Relaxed surfaces of Cu2InBS4 (I-4)

Miller indices refer to the conventional cell with roughly a = 5.3 Å, c = 10.3 Å. A slab's termination, or an adsorbate's site, needn't be the most stable one. Unless it was free, the lattice is the bulk crystal's, which may come from another functional.

A (110) slab (6 B, 12 Cu, 6 In and 24 S atoms), relaxed in r2SCAN:
48
Lattice="7.382 0 0 0 10.2564 0 0 0 25.4129" pbc="T T F"
S 1.94 8.689 7.338
S 5.548 3.799 7.485
Cu 0.625 10.241 7.832
In 0.546 4.348 7.939
S 3.943 1.502 8.821
S 3.504 6.558 8.772
B 1.943 7.738 8.927
S 7.187 1.554 8.971
B 5.408 2.693 8.962
S 0.265 6.638 9.023
Cu 1.96 2.424 9.246
Cu 5.551 7.371 9.352
Cu 3.595 0.211 10.635
S 2.041 8.774 10.634
S 5.639 3.659 10.699
In 3.733 5.209 10.799
Cu 7.279 5.252 10.792
In 0.082 10.241 10.887
S 5.394 8.871 11.066
S 1.726 3.78 11.162
S 3.441 1.501 12.563
S 7.134 6.664 12.579
B 1.869 2.643 12.726
Cu 5.51 2.594 12.733
Cu 1.872 7.722 12.68
B 5.512 7.771 12.687
S 0.248 1.535 12.834
S 3.941 6.629 12.85
S 1.988 3.742 14.347
S 5.656 8.909 14.251
In 7.3 5.113 14.526
Cu 0.103 0.123 14.621
In 3.649 0.08 14.614
S 1.743 8.787 14.714
S 5.341 3.646 14.779
Cu 3.787 5.339 14.778
Cu 1.831 2.243 16.061
Cu 5.422 7.552 16.167
S 7.117 1.509 16.39
S 0.195 6.682 16.442
B 5.439 2.61 16.486
B 1.974 7.821 16.451
S 3.878 1.43 16.641
S 3.439 6.631 16.592
In 6.836 9.476 17.474
Cu 6.757 5.113 17.581
S 1.834 8.927 17.928
S 5.442 3.561 18.075

A (112) slab (4 B, 8 Cu, 4 In and 16 S atoms), relaxed in r2SCAN with the first 16 atoms held:
32
Lattice="6.3184 0 0 0 7.382 0 0 0 24.3752" pbc="T T F"
In 4.162 0 10.166
B 1.003 1.845 10.166
Cu 4.162 3.691 10.166
Cu 1.003 5.536 10.166
S 1.958 3.46 10.708
S 5.493 1.963 10.838
S 1.82 0.231 10.899
S 5.222 5.419 11.214
Cu 2.006 0 13.161
Cu 5.165 1.845 13.161
In 2.006 3.691 13.161
B 5.165 5.536 13.161
S 6.12 7.151 13.704
S 3.336 5.654 13.834
S 5.983 3.922 13.895
S 3.066 1.728 14.209
In 0.274 3.432 6.211
S 4.181 7.087 7.638
B 3.241 5.43 7.73
Cu 3.183 1.895 7.813
S 4.236 3.899 7.799
S 1.436 5.36 7.822
Cu 0.094 7.09 7.89
S 0.991 1.72 8.264
B 2.983 1.883 16.161
Cu 6.064 3.744 16.279
Cu 3.034 5.485 16.254
In 6.15 7.355 16.254
S 1.155 1.987 16.828
S 3.903 3.429 16.832
S 3.758 0.256 16.944
S 0.967 5.391 17.158
